Relaxed structures from a DFT study of these cases:
- tricarbonyl(2,3-dimethylbutadiene)ruthenium adsorbed on Ru(0001), with a quarter layer of O in hcp hollows (2×2)
- the reaction Ru(dmbd)(CO)3 → Ru(dmbd)(CO)2* + CO* (Ru(dmbd)(CO)3 = tricarbonyl(2,3-dimethylbutadiene)ruthenium) on Ru(0001), with a quarter layer of O in hcp hollows (2×2)
- the reaction Ru(dmbd)(CO)3 → C9H9O3Ru* + H* (by C-H scission, on the surface's metal atoms; Ru(dmbd)(CO)3 = tricarbonyl(2,3-dimethylbutadiene)ruthenium) on Ru(0001), with a quarter layer of O in hcp hollows (2×2)

They can include metastable forms and reference structures, such as a clean host or a free molecule. Learned potentials proposed many of the starting structures, and made any amorphous part.

A slab (C9H10O7Ru65), relaxed in r2SCAN+rVV10 with the first 32 atoms held:
91
Lattice="10.788 0 0 -5.394 9.3427 0 0 0 30" pbc="T T F"
Ru 0 1.557 6
Ru 2.697 1.557 6
Ru 5.394 1.557 6
Ru 8.091 1.557 6
Ru -1.348 3.893 6
Ru 1.348 3.893 6
Ru 4.045 3.893 6
Ru 6.743 3.893 6
Ru -2.697 6.228 6
Ru 0 6.228 6
Ru 2.697 6.228 6
Ru 5.394 6.228 6
Ru -4.045 8.564 6
Ru -1.348 8.564 6
Ru 1.348 8.564 6
Ru 4.045 8.564 6
Ru 1.348 0.779 8.126
Ru 4.045 0.779 8.126
Ru 6.743 0.779 8.126
Ru 9.44 0.779 8.126
Ru 0 3.114 8.126
Ru 2.697 3.114 8.126
Ru 5.394 3.114 8.126
Ru 8.091 3.114 8.126
Ru -1.348 5.45 8.126
Ru 1.348 5.45 8.126
Ru 4.045 5.45 8.126
Ru 6.743 5.45 8.126
Ru -2.697 7.786 8.126
Ru 0 7.786 8.126
Ru 2.697 7.786 8.126
Ru 5.394 7.786 8.126
Ru -0.003 1.56 10.206
Ru 5.391 1.568 10.228
Ru -2.71 6.224 10.235
Ru 2.7 6.226 10.228
Ru 2.696 1.533 10.261
Ru 8.087 1.531 10.256
Ru -1.328 3.911 10.26
Ru 1.325 3.909 10.261
Ru 4.088 3.921 10.292
Ru 6.696 3.922 10.288
Ru -0.003 6.202 10.257
Ru 5.393 6.179 10.284
Ru -4.023 8.579 10.259
Ru -1.375 8.581 10.256
Ru 1.37 8.581 10.255
Ru 4.019 8.579 10.256
Ru 1.427 0.733 12.342
Ru 3.974 0.712 12.344
Ru 6.815 0.709 12.343
Ru 9.359 0.735 12.34
Ru 2.66 3.096 12.283
Ru 8.123 3.092 12.272
Ru -0.002 3.209 12.344
Ru -1.25 5.427 12.348
Ru 1.252 5.424 12.345
Ru -0.002 7.787 12.251
Ru 5.388 7.828 12.271
Ru -2.67 7.885 12.347
Ru 2.671 7.887 12.342
Ru 5.388 3.12 12.544
Ru 4.045 5.444 12.545
Ru 6.756 5.459 12.578
O -0.002 1.559 13.475
O 5.397 1.343 13.557
O 2.51 6.344 13.556
O -2.487 6.354 13.581
C 3.8 3.759 14.045
C 6.965 3.783 13.974
C 5.405 6.48 13.972
O 2.79 3.174 14.436
O 7.949 3.162 14.404
O 5.362 7.644 14.402
Ru 5.362 4.657 14.79
H 6.045 2.279 16.196
H 3.657 6.448 16.197
C 5.489 3.182 16.42
C 4.155 5.511 16.42
H -2.515 5.042 16.623
H -3.614 6.966 16.63
H 4.475 3.022 16.765
C 6.236 4.332 16.811
H 3.504 4.717 16.766
C 5.525 5.575 16.811
H 8.115 3.304 16.888
H 5.594 7.715 16.876
C 7.696 4.274 17.14
C 6.215 6.863 17.138
H 7.82 4.435 18.216
H 6.406 6.894 18.216

A slab (C9H10O7Ru65), relaxed in r2SCAN+rVV10 with the first 32 atoms held:
91
Lattice="10.788 0 0 -5.394 9.3427 0 0 0 30" pbc="T T F"
Ru 0 1.557 6
Ru 2.697 1.557 6
Ru 5.394 1.557 6
Ru 8.091 1.557 6
Ru -1.348 3.893 6
Ru 1.348 3.893 6
Ru 4.045 3.893 6
Ru 6.743 3.893 6
Ru -2.697 6.228 6
Ru 0 6.228 6
Ru 2.697 6.228 6
Ru 5.394 6.228 6
Ru -4.045 8.564 6
Ru -1.348 8.564 6
Ru 1.348 8.564 6
Ru 4.045 8.564 6
Ru 1.348 0.779 8.126
Ru 4.045 0.779 8.126
Ru 6.743 0.779 8.126
Ru 9.44 0.779 8.126
Ru 0 3.114 8.126
Ru 2.697 3.114 8.126
Ru 5.394 3.114 8.126
Ru 8.091 3.114 8.126
Ru -1.348 5.45 8.126
Ru 1.348 5.45 8.126
Ru 4.045 5.45 8.126
Ru 6.743 5.45 8.126
Ru -2.697 7.786 8.126
Ru 0 7.786 8.126
Ru 2.697 7.786 8.126
Ru 5.394 7.786 8.126
Ru -0.007 1.564 10.225
Ru 5.392 1.561 10.21
Ru -2.699 6.225 10.225
Ru 2.676 6.22 10.247
Ru 2.696 1.531 10.257
Ru 8.088 1.539 10.271
Ru -1.312 3.918 10.286
Ru 1.303 3.922 10.28
Ru 4.072 3.912 10.258
Ru 6.724 3.904 10.269
Ru -0.002 6.179 10.278
Ru 5.391 6.199 10.26
Ru -4.025 8.58 10.255
Ru -1.373 8.582 10.257
Ru 1.375 8.583 10.257
Ru 4.016 8.581 10.26
Ru 1.427 0.707 12.337
Ru 3.968 0.737 12.342
Ru 2.73 3.094 12.268
Ru 8.103 3.125 12.281
Ru 6.653 5.407 12.35
Ru -0.004 7.83 12.268
Ru 5.389 7.786 12.253
Ru -2.722 7.893 12.336
Ru 6.822 0.745 12.353
Ru 9.357 0.727 12.35
Ru 5.402 3.204 12.353
Ru 4.141 5.424 12.355
Ru 2.72 7.886 12.355
Ru -0.02 3.13 12.495
Ru -1.348 5.427 12.495
Ru 1.32 5.435 12.569
O 0.008 1.384 13.532
O 5.388 1.558 13.494
O -2.847 6.326 13.532
O 2.867 6.331 13.569
C 1.442 3.685 13.938
C -0.138 6.413 13.933
O 2.444 3.092 14.382
O -0.149 7.578 14.378
H 7.155 3.773 14.841
H 8.26 1.906 14.858
Ru -0.019 4.662 14.927
H 7.035 5.391 15.546
H 9.607 1.035 15.6
C 7.375 4.375 15.728
C 8.88 1.828 15.756
C 1.336 5.46 15.976
C -1.246 3.109 16.144
C -1.976 4.343 16.134
H 0.705 2.258 16.399
H -1.787 6.466 16.369
H 6.782 3.954 16.549
H 8.214 1.53 16.574
C 0.098 3.137 16.587
C -1.309 5.514 16.57
O 2.142 5.935 16.626
H 0.375 3.703 17.468
H -0.686 5.493 17.456

A slab (C9H10O7Ru65), relaxed in r2SCAN+rVV10 with the first 32 atoms held:
91
Lattice="10.788 0 0 -5.394 9.3427 0 0 0 30" pbc="T T F"
Ru 0 1.557 6
Ru 2.697 1.557 6
Ru 5.394 1.557 6
Ru 8.091 1.557 6
Ru -1.348 3.893 6
Ru 1.348 3.893 6
Ru 4.045 3.893 6
Ru 6.743 3.893 6
Ru -2.697 6.228 6
Ru 0 6.228 6
Ru 2.697 6.228 6
Ru 5.394 6.228 6
Ru -4.045 8.564 6
Ru -1.348 8.564 6
Ru 1.348 8.564 6
Ru 4.045 8.564 6
Ru 1.348 0.779 8.126
Ru 4.045 0.779 8.126
Ru 6.743 0.779 8.126
Ru 9.44 0.779 8.126
Ru 0 3.114 8.126
Ru 2.697 3.114 8.126
Ru 5.394 3.114 8.126
Ru 8.091 3.114 8.126
Ru -1.348 5.45 8.126
Ru 1.348 5.45 8.126
Ru 4.045 5.45 8.126
Ru 6.743 5.45 8.126
Ru -2.697 7.786 8.126
Ru 0 7.786 8.126
Ru 2.697 7.786 8.126
Ru 5.394 7.786 8.126
Ru -0.008 1.572 10.212
Ru 5.394 1.572 10.212
Ru -2.701 6.226 10.212
Ru 2.693 6.247 10.243
Ru 2.694 1.539 10.255
Ru 8.09 1.522 10.251
Ru -1.341 3.901 10.275
Ru 1.318 3.907 10.268
Ru 4.07 3.908 10.268
Ru 6.729 3.901 10.274
Ru -0.005 6.201 10.268
Ru 5.394 6.201 10.268
Ru -4.026 8.581 10.258
Ru -1.373 8.58 10.258
Ru 1.38 8.584 10.266
Ru 4.008 8.584 10.268
Ru 1.444 0.749 12.332
Ru 3.946 0.749 12.332
Ru 2.694 3.12 12.259
Ru -0.029 7.77 12.273
Ru 5.417 7.771 12.273
Ru -2.7 7.89 12.336
Ru 6.754 0.769 12.416
Ru 9.425 0.77 12.416
Ru 0.01 3.214 12.359
Ru 5.379 3.216 12.359
Ru -1.274 5.413 12.358
Ru 1.279 5.386 12.357
Ru 4.11 5.387 12.357
Ru 6.664 5.414 12.357
Ru 8.086 3.101 12.487
Ru 2.696 7.817 12.561
O 0.141 1.63 13.516
O 5.247 1.629 13.514
O -2.7 6.28 13.48
O 2.693 6.04 13.583
C 1.211 8.564 13.979
C 4.178 8.561 13.983
C 8.094 3.507 14.312
O 0.206 7.993 14.413
O 5.184 7.992 14.416
Ru 8.089 0.34 14.648
O 8.096 3.882 15.409
H -0.271 0.934 16.074
H 5.662 0.948 16.069
C 6.727 1.001 16.265
C 9.452 0.993 16.268
H 7.112 1.991 16.48
H 9.072 1.985 16.481
H 3.799 7.044 16.665
H 1.572 7.051 16.665
C 1.975 9.176 16.738
C 3.409 9.172 16.739
H 5.223 8.049 16.954
H 0.154 8.064 16.951
C 4.16 7.947 17.159
C 1.215 7.956 17.157
H 1.347 7.818 18.235
H 4.026 7.808 18.236

A slab (C9H10O7Ru65), relaxed in r2SCAN+rVV10 with the first 32 atoms held:
91
Lattice="10.788 0 0 -5.394 9.3427 0 0 0 30" pbc="T T F"
Ru 0 1.557 6
Ru 2.697 1.557 6
Ru 5.394 1.557 6
Ru 8.091 1.557 6
Ru -1.348 3.893 6
Ru 1.348 3.893 6
Ru 4.045 3.893 6
Ru 6.743 3.893 6
Ru -2.697 6.228 6
Ru 0 6.228 6
Ru 2.697 6.228 6
Ru 5.394 6.228 6
Ru -4.045 8.564 6
Ru -1.348 8.564 6
Ru 1.348 8.564 6
Ru 4.045 8.564 6
Ru 1.348 0.779 8.126
Ru 4.045 0.779 8.126
Ru 6.743 0.779 8.126
Ru 9.44 0.779 8.126
Ru 0 3.114 8.126
Ru 2.697 3.114 8.126
Ru 5.394 3.114 8.126
Ru 8.091 3.114 8.126
Ru -1.348 5.45 8.126
Ru 1.348 5.45 8.126
Ru 4.045 5.45 8.126
Ru 6.743 5.45 8.126
Ru -2.697 7.786 8.126
Ru 0 7.786 8.126
Ru 2.697 7.786 8.126
Ru 5.394 7.786 8.126
Ru 8.083 1.549 10.247
Ru -0.005 1.56 10.233
Ru 5.39 1.554 10.217
Ru -1.342 3.903 10.246
Ru 1.333 3.91 10.245
Ru -2.695 6.232 10.22
Ru 2.688 6.235 10.219
Ru 4.023 8.57 10.246
Ru 2.697 1.54 10.271
Ru 4.07 3.9 10.286
Ru 6.738 3.898 10.297
Ru -0.01 6.203 10.265
Ru 5.401 6.209 10.291
Ru -4.032 8.572 10.276
Ru -1.38 8.581 10.273
Ru 1.369 8.585 10.262
Ru 6.784 0.715 12.343
Ru 1.395 0.752 12.323
Ru 2.705 3.119 12.3
Ru 8.149 3.075 12.338
Ru 1.272 5.456 12.329
Ru -0.008 7.793 12.268
Ru 5.393 7.786 12.307
Ru 2.655 7.856 12.33
Ru 3.97 0.726 12.362
Ru 9.404 0.754 12.408
Ru 0.024 3.161 12.4
Ru 5.402 3.199 12.371
Ru -1.267 5.439 12.351
Ru 4.143 5.397 12.361
Ru 6.673 5.403 12.376
Ru -2.688 7.876 12.367
O 5.378 1.554 13.504
O -2.694 6.229 13.497
O 2.71 6.229 13.473
C 1.071 3.195 14.042
C 4.513 9.194 14.041
O 8.582 3.003 14.389
O 2.149 3.482 14.519
O 4.768 8.144 14.581
Ru -0.428 1.86 14.764
H 6.892 1.953 15.013
C 1.08 0.936 15.341
C 7.759 2.473 15.425
H 2.071 9.124 15.658
O 1.974 0.403 15.828
H 7.391 3.298 16.053
H -1.064 4.008 16.119
C 8.604 1.497 16.234
C 7.954 0.188 16.547
C -0.454 3.195 16.499
C -1.05 1.974 16.928
H 3.252 8.783 16.929
H 0.486 3.486 16.954
H 7.17 0.341 17.299
H 10.472 0.088 17.721
C -0.377 1.143 17.984
H 0.63 1.507 18.183
H 9.834 1.219 18.91

A slab (C9H10O7Ru65), relaxed in r2SCAN+rVV10 with the first 32 atoms held:
91
Lattice="10.788 0 0 -5.394 9.3427 0 0 0 30" pbc="T T F"
Ru 0 1.557 6
Ru 2.697 1.557 6
Ru 5.394 1.557 6
Ru 8.091 1.557 6
Ru -1.348 3.893 6
Ru 1.348 3.893 6
Ru 4.045 3.893 6
Ru 6.743 3.893 6
Ru -2.697 6.228 6
Ru 0 6.228 6
Ru 2.697 6.228 6
Ru 5.394 6.228 6
Ru -4.045 8.564 6
Ru -1.348 8.564 6
Ru 1.348 8.564 6
Ru 4.045 8.564 6
Ru 1.348 0.779 8.126
Ru 4.045 0.779 8.126
Ru 6.743 0.779 8.126
Ru 9.44 0.779 8.126
Ru 0 3.114 8.126
Ru 2.697 3.114 8.126
Ru 5.394 3.114 8.126
Ru 8.091 3.114 8.126
Ru -1.348 5.45 8.126
Ru 1.348 5.45 8.126
Ru 4.045 5.45 8.126
Ru 6.743 5.45 8.126
Ru -2.697 7.786 8.126
Ru 0 7.786 8.126
Ru 2.697 7.786 8.126
Ru 5.394 7.786 8.126
Ru 0.004 1.556 10.227
Ru 5.383 1.555 10.227
Ru -2.699 6.242 10.235
Ru 2.693 6.229 10.206
Ru 2.694 1.507 10.293
Ru 8.088 1.531 10.255
Ru -1.326 3.909 10.257
Ru 1.323 3.905 10.262
Ru 4.066 3.906 10.262
Ru 6.715 3.908 10.256
Ru -0.005 6.202 10.259
Ru 5.392 6.202 10.258
Ru -4.003 8.59 10.284
Ru -1.396 8.59 10.288
Ru 1.369 8.581 10.256
Ru 4.02 8.58 10.256
Ru 6.839 0.751 12.343
Ru 9.339 0.751 12.342
Ru 8.089 3.115 12.251
Ru -0.026 3.212 12.345
Ru 2.694 3.155 12.285
Ru 5.416 3.21 12.345
Ru -1.28 5.378 12.349
Ru 1.265 5.405 12.344
Ru 4.124 5.405 12.342
Ru 6.669 5.377 12.347
Ru 0.035 7.77 12.271
Ru 5.354 7.769 12.271
Ru 2.695 7.878 12.339
Ru 1.353 0.782 12.542
Ru 4.037 0.781 12.544
Ru -2.697 7.771 12.578
O 2.694 6.23 13.474
O -0.192 1.662 13.556
O 5.582 1.662 13.557
O -2.702 5.986 13.581
C -4.258 8.43 13.969
C -1.141 8.431 13.973
C 2.692 1.84 14.052
O 2.692 3.008 14.439
O -0.112 7.888 14.403
O 5.502 7.885 14.401
Ru 2.693 0.037 14.79
H 0.286 0.602 16.197
H 5.091 0.638 16.2
C 1.346 0.643 16.422
C 4.03 0.663 16.424
H -3.809 6.651 16.575
H -1.566 6.663 16.599
H 1.703 1.601 16.777
H 3.658 1.616 16.779
C -3.413 8.766 16.804
C -1.981 8.777 16.806
H 5.554 7.64 16.904
H -0.147 7.672 16.892
C -4.177 7.518 17.125
C -1.199 7.542 17.13
H -4.069 7.302 18.192
H -1.288 7.341 18.202

A slab (C9H10O7Ru65), relaxed in r2SCAN+rVV10 with the first 32 atoms held:
91
Lattice="10.788 0 0 -5.394 9.3427 0 0 0 30" pbc="T T F"
Ru 0 1.557 6
Ru 2.697 1.557 6
Ru 5.394 1.557 6
Ru 8.091 1.557 6
Ru -1.348 3.893 6
Ru 1.348 3.893 6
Ru 4.045 3.893 6
Ru 6.743 3.893 6
Ru -2.697 6.228 6
Ru 0 6.228 6
Ru 2.697 6.228 6
Ru 5.394 6.228 6
Ru -4.045 8.564 6
Ru -1.348 8.564 6
Ru 1.348 8.564 6
Ru 4.045 8.564 6
Ru 1.348 0.779 8.126
Ru 4.045 0.779 8.126
Ru 6.743 0.779 8.126
Ru 9.44 0.779 8.126
Ru 0 3.114 8.126
Ru 2.697 3.114 8.126
Ru 5.394 3.114 8.126
Ru 8.091 3.114 8.126
Ru -1.348 5.45 8.126
Ru 1.348 5.45 8.126
Ru 4.045 5.45 8.126
Ru 6.743 5.45 8.126
Ru -2.697 7.786 8.126
Ru 0 7.786 8.126
Ru 2.697 7.786 8.126
Ru 5.394 7.786 8.126
Ru 0.013 1.55 10.248
Ru 5.389 1.553 10.225
Ru -2.696 6.235 10.225
Ru 2.691 6.232 10.209
Ru 2.693 1.507 10.278
Ru 8.087 1.527 10.26
Ru -1.325 3.912 10.26
Ru 1.317 3.911 10.257
Ru 4.065 3.911 10.256
Ru 6.717 3.907 10.254
Ru -0.004 6.211 10.272
Ru 5.388 6.203 10.256
Ru -4.004 8.593 10.278
Ru -1.389 8.588 10.287
Ru 1.362 8.577 10.271
Ru 4.014 8.583 10.257
Ru 8.091 3.114 12.253
Ru 2.696 3.158 12.267
Ru 5.415 3.222 12.336
Ru 4.117 5.409 12.34
Ru 6.66 5.378 12.335
Ru -0.016 7.795 12.283
Ru 5.355 7.765 12.268
Ru 6.826 0.736 12.351
Ru 9.338 0.752 12.355
Ru -0.028 3.216 12.355
Ru -1.27 5.4 12.352
Ru 1.263 5.416 12.354
Ru 2.684 7.877 12.353
Ru 4.042 0.756 12.498
Ru -2.68 7.8 12.496
Ru 1.374 0.764 12.57
O 5.538 1.658 13.535
O -2.714 6.055 13.532
O 2.696 6.23 13.493
O -0.177 1.659 13.567
C 2.828 1.743 13.933
C -4.146 8.359 13.936
O 2.843 2.908 14.377
O 5.641 7.764 14.378
H -0.206 6.563 14.859
H 0.926 8.406 14.86
Ru -2.688 9.336 14.927
H 6.438 0.699 15.521
H -1.55 5.702 15.62
C 0.705 9.031 15.729
C -0.817 6.492 15.763
C 1.355 0.797 15.976
C -1.47 7.779 16.15
C -0.732 9.009 16.135
H 4.487 1.79 16.362
H -3.426 6.941 16.409
C 4.003 0.842 16.568
O 0.552 1.277 16.626
H -0.145 6.198 16.578
C -2.813 7.817 16.593
H 1.297 8.633 16.562
H 3.379 0.83 17.453
H -3.087 8.39 17.471

A slab (C9H10O7Ru65), relaxed in r2SCAN+rVV10 with the first 32 atoms held:
91
Lattice="10.788 0 0 -5.394 9.3427 0 0 0 30" pbc="T T F"
Ru 0 1.557 6
Ru 2.697 1.557 6
Ru 5.394 1.557 6
Ru 8.091 1.557 6
Ru -1.348 3.893 6
Ru 1.348 3.893 6
Ru 4.045 3.893 6
Ru 6.743 3.893 6
Ru -2.697 6.228 6
Ru 0 6.228 6
Ru 2.697 6.228 6
Ru 5.394 6.228 6
Ru -4.045 8.564 6
Ru -1.348 8.564 6
Ru 1.348 8.564 6
Ru 4.045 8.564 6
Ru 1.348 0.779 8.126
Ru 4.045 0.779 8.126
Ru 6.743 0.779 8.126
Ru 9.44 0.779 8.126
Ru 0 3.114 8.126
Ru 2.697 3.114 8.126
Ru 5.394 3.114 8.126
Ru 8.091 3.114 8.126
Ru -1.348 5.45 8.126
Ru 1.348 5.45 8.126
Ru 4.045 5.45 8.126
Ru 6.743 5.45 8.126
Ru -2.697 7.786 8.126
Ru 0 7.786 8.126
Ru 2.697 7.786 8.126
Ru 5.394 7.786 8.126
Ru -0.008 1.571 10.212
Ru 5.394 1.572 10.211
Ru -2.7 6.225 10.212
Ru 2.693 6.246 10.243
Ru 2.694 1.538 10.255
Ru 8.09 1.521 10.252
Ru -1.34 3.901 10.275
Ru 1.318 3.906 10.268
Ru 4.07 3.907 10.268
Ru 6.728 3.901 10.273
Ru -0.005 6.2 10.268
Ru 5.394 6.2 10.268
Ru -4.025 8.579 10.258
Ru -1.374 8.58 10.258
Ru 1.38 8.584 10.265
Ru 4.008 8.583 10.267
Ru 1.444 0.748 12.332
Ru 3.946 0.749 12.332
Ru 2.694 3.12 12.259
Ru -0.029 7.77 12.273
Ru 5.417 7.77 12.273
Ru -2.699 7.89 12.337
Ru 6.754 0.768 12.417
Ru 9.426 0.769 12.417
Ru 0.011 3.213 12.359
Ru 5.38 3.215 12.36
Ru -1.273 5.413 12.358
Ru 1.28 5.386 12.357
Ru 4.111 5.386 12.357
Ru 6.664 5.413 12.358
Ru 8.087 3.1 12.485
Ru 2.697 7.817 12.559
O 0.141 1.628 13.516
O 5.248 1.629 13.515
O -2.698 6.28 13.48
O 2.694 6.041 13.583
C 1.212 8.562 13.98
C 4.177 8.557 13.983
C 8.099 3.511 14.31
O 0.208 7.988 14.411
O 5.182 7.986 14.415
Ru 8.09 0.339 14.648
O 8.109 3.888 15.406
H -0.268 0.93 16.074
H 5.664 0.96 16.068
C 6.729 1.01 16.264
C 9.456 0.993 16.267
H 7.119 1.999 16.473
H 9.078 1.987 16.476
H 3.78 7.044 16.682
H 1.564 7.059 16.674
C 1.973 9.184 16.738
C 3.407 9.175 16.74
H 5.215 8.04 16.941
H 0.148 8.078 16.947
C 4.155 7.948 17.161
C 1.207 7.968 17.159
H 1.333 7.835 18.239
H 4.035 7.822 18.242

A slab (C9H10O7Ru65), relaxed in r2SCAN+rVV10 with the first 32 atoms held:
91
Lattice="10.788 0 0 -5.394 9.3427 0 0 0 30" pbc="T T F"
Ru 0 1.557 6
Ru 2.697 1.557 6
Ru 5.394 1.557 6
Ru 8.091 1.557 6
Ru -1.348 3.893 6
Ru 1.348 3.893 6
Ru 4.045 3.893 6
Ru 6.743 3.893 6
Ru -2.697 6.228 6
Ru 0 6.228 6
Ru 2.697 6.228 6
Ru 5.394 6.228 6
Ru -4.045 8.564 6
Ru -1.348 8.564 6
Ru 1.348 8.564 6
Ru 4.045 8.564 6
Ru 1.348 0.779 8.126
Ru 4.045 0.779 8.126
Ru 6.743 0.779 8.126
Ru 9.44 0.779 8.126
Ru 0 3.114 8.126
Ru 2.697 3.114 8.126
Ru 5.394 3.114 8.126
Ru 8.091 3.114 8.126
Ru -1.348 5.45 8.126
Ru 1.348 5.45 8.126
Ru 4.045 5.45 8.126
Ru 6.743 5.45 8.126
Ru -2.697 7.786 8.126
Ru 0 7.786 8.126
Ru 2.697 7.786 8.126
Ru 5.394 7.786 8.126
Ru 0.011 1.545 10.243
Ru 5.391 1.551 10.219
Ru 4.064 3.91 10.249
Ru 6.718 3.903 10.248
Ru -2.696 6.233 10.222
Ru 2.691 6.233 10.208
Ru 2.692 1.51 10.277
Ru 8.091 1.533 10.259
Ru -1.325 3.911 10.26
Ru 1.319 3.91 10.254
Ru -0.006 6.232 10.275
Ru 5.387 6.207 10.252
Ru -4.007 8.593 10.288
Ru -1.382 8.577 10.29
Ru 1.342 8.569 10.283
Ru 4.019 8.584 10.261
Ru 6.836 0.745 12.337
Ru 8.085 3.118 12.253
Ru 2.7 3.156 12.262
Ru 5.411 3.223 12.325
Ru -1.296 5.419 12.345
Ru 1.292 5.426 12.346
Ru 4.118 5.403 12.331
Ru 6.65 5.377 12.319
Ru 5.352 7.763 12.278
Ru 2.696 7.87 12.341
Ru 9.339 0.756 12.353
Ru -0.025 3.182 12.352
Ru 0.004 7.822 12.405
Ru 4.025 0.758 12.47
Ru -2.698 7.806 12.468
Ru 1.354 0.765 12.573
O 5.535 1.65 13.506
H 0.021 4.646 13.488
O -2.757 6.086 13.502
O 2.735 6.235 13.494
O -0.185 1.634 13.588
C 2.821 1.717 13.909
C -4.209 8.374 13.992
O 2.853 2.881 14.362
O 5.588 7.765 14.41
C 0.424 8.025 14.599
H 1.273 8.705 14.695
H 0.768 7.016 14.828
Ru -2.664 9.29 14.867
H -0.882 5.726 15.007
C -0.638 8.441 15.536
H 5.21 1.207 15.586
H -2.427 5.512 15.847
C -1.469 6.027 15.868
C 4.588 0.432 16.013
C -1.625 7.5 16.01
C 1.663 0.943 16.072
C -2.736 8.003 16.729
O 0.998 1.539 16.782
H -0.929 5.697 16.765
H -3.571 7.324 16.874
H 4.292 0.587 17.043
H -2.604 8.724 17.525
